Relaxed surfaces of SbAsO5 (C2/c)

Miller indices refer to the conventional cell with roughly a = 7.0 Å, b = 8.3 Å, c = 7.2 Å, beta = 116.0°. A slab's termination, or an adsorbate's site, needn't be the most stable one. Unless it was free, the lattice is the bulk crystal's, which may come from another functional.

A (110) slab (6 As, 30 O and 6 Sb atoms), relaxed in r2SCAN:
42
Lattice="5.4542 0 0 -1.8322 6.9004 0 0 0 30.5063" pbc="T T F"
O -0.052 2.71 6.973
As -0.428 3.268 8.419
O 3.525 4.134 8.534
O 0.66 4.398 9.152
O 4.892 2.031 9.661
O 2.467 6.338 9.735
Sb 2.384 4.411 10.087
Sb 3.443 0.997 10.398
O 2.255 2.484 10.457
O -0.078 6.892 10.829
O 3.975 4.521 11.384
O 1.302 4.673 11.788
As -0.176 5.497 11.8
O 4.209 0.857 12.187
O -0.433 6.082 13.372
O 2.308 2.255 13.619
As 3.786 1.445 13.709
O -0.483 2.561 14.131
O 3.735 0.138 14.765
O 1.309 4.433 14.902
Sb 1.173 2.557 15.253
Sb 0.257 6.007 15.253
O 1.037 0.68 15.604
O 4.065 4.975 15.741
O 2.829 2.552 16.376
As 4.013 3.668 16.797
O 0.038 2.858 16.887
O 0.946 5.931 17.134
O 3.591 4.256 18.319
O 1.043 0.44 18.719
As 0.689 6.517 18.706
O 3.825 0.592 19.122
O 0.591 5.121 19.677
O 0.091 2.63 20.049
Sb 4.357 4.116 20.108
Sb -0.038 0.702 20.419
O 2.908 3.083 20.845
O 3.501 5.676 20.771
O 1.686 0.715 21.354
O 4.275 0.979 21.972
As 2.774 1.845 22.087
O 2.397 2.403 23.534

A (22-1) slab (16 As, 80 O and 16 Sb atoms), relaxed in r2SCAN with the first 38 atoms held:
112
Lattice="10.9085 0 0 0.5135 13.0098 0 0 0 24.9578" pbc="T T F"
O 4.068 5.741 10.677
O 9.522 5.741 10.677
O 1.89 12.566 10.691
O 7.344 12.566 10.691
Sb 1.173 3.319 11.155
Sb 6.627 3.319 11.155
O 3.732 0.896 11.633
O 9.187 0.896 11.633
O 0.969 7.081 11.619
O 6.423 7.081 11.619
O 2.77 3.86 12.246
O 8.224 3.86 12.246
As 4.009 4.997 12.193
As 9.463 4.997 12.193
O 1.077 1.748 12.252
O 6.532 1.748 12.252
O 4.688 9.082 12.436
O 10.142 9.082 12.436
Sb 2.089 0.133 12.479
Sb 7.543 0.133 12.479
O 5.458 4.193 12.522
O 10.912 4.193 12.522
O 1.921 9.415 12.712
O 7.375 9.415 12.712
O 3.614 11.528 12.705
O 9.068 11.528 12.705
As 0.683 8.278 12.765
As 6.137 8.278 12.765
O 3.722 6.194 13.339
O 9.176 6.194 13.339
O 0.959 12.379 13.325
O 6.413 12.379 13.325
Sb 3.518 9.957 13.803
Sb 8.973 9.957 13.803
O 2.801 0.709 14.267
O 8.255 0.709 14.267
O 0.624 7.534 14.281
O 6.078 7.534 14.281
O 3.115 8.464 7.212
O 8.517 8.612 7.173
O 0.477 9.071 7.171
O 9.798 11.156 7.209
Sb 8.975 12.886 7.23
O 5.894 9.258 7.304
O 3.712 11.227 7.635
O 0.814 6.414 7.73
O 6.281 6.542 7.707
As 1.614 7.935 7.765
As 7.049 8.074 7.82
O 2.323 11.473 7.907
O 7.278 12.251 8.031
Sb 9.915 9.617 8.387
Sb 4.364 9.566 8.557
O 4.088 0.525 8.877
O 9.424 0.45 8.906
O 4.476 7.928 9.531
O 1.706 7.965 9.459
O 7.178 8.001 9.505
O 9.93 8.007 9.468
As 7.176 11.405 9.512
O 8.505 10.345 9.586
O 11.24 10.64 9.599
As 1.905 11.243 9.643
O 5.717 10.603 9.685
O 7.794 2.443 9.76
O 2.348 2.482 9.819
Sb 0.297 6.579 9.836
Sb 5.79 6.555 9.846
O 10.485 2.74 10.041
O 1.21 4.908 10.007
O 6.755 4.913 9.999
O 3.107 10.127 10.033
As 3.821 1.59 10.057
As 9.235 1.63 10.118
O 5.004 2.85 10.149
O 5.142 10.425 14.808
As 0.911 11.645 14.84
O 7.042 3.149 14.923
O 10.569 10.536 14.917
As 6.324 11.685 14.901
O 3.39 8.362 14.959
O 8.936 8.368 14.951
Sb 4.355 6.72 15.112
Sb 9.848 6.697 15.122
O 7.798 10.794 15.139
O 2.352 10.832 15.198
As 8.243 2.033 15.314
O 4.431 2.671 15.271
As 2.971 1.87 15.446
O 9.817 2.636 15.357
O 1.644 2.932 15.373
O 5.67 5.347 15.427
O 0.217 5.269 15.49
O 2.967 5.276 15.452
O 8.441 5.308 15.497
O 6.055 12.749 16.082
O 0.722 12.825 16.052
Sb 5.783 3.709 16.399
Sb 0.233 3.659 16.571
O 2.869 1.025 16.927
O 7.824 1.802 17.05
As 3.098 5.201 17.138
As 8.532 5.34 17.192
O 9.331 6.86 17.228
O 6.434 2.047 17.319
O 3.867 6.733 17.251
Sb 1.172 0.39 17.727
O 0.349 2.12 17.748
O 4.252 4.015 17.652
O 7.031 4.811 17.745
O 9.67 4.204 17.786
O 1.63 4.663 17.785
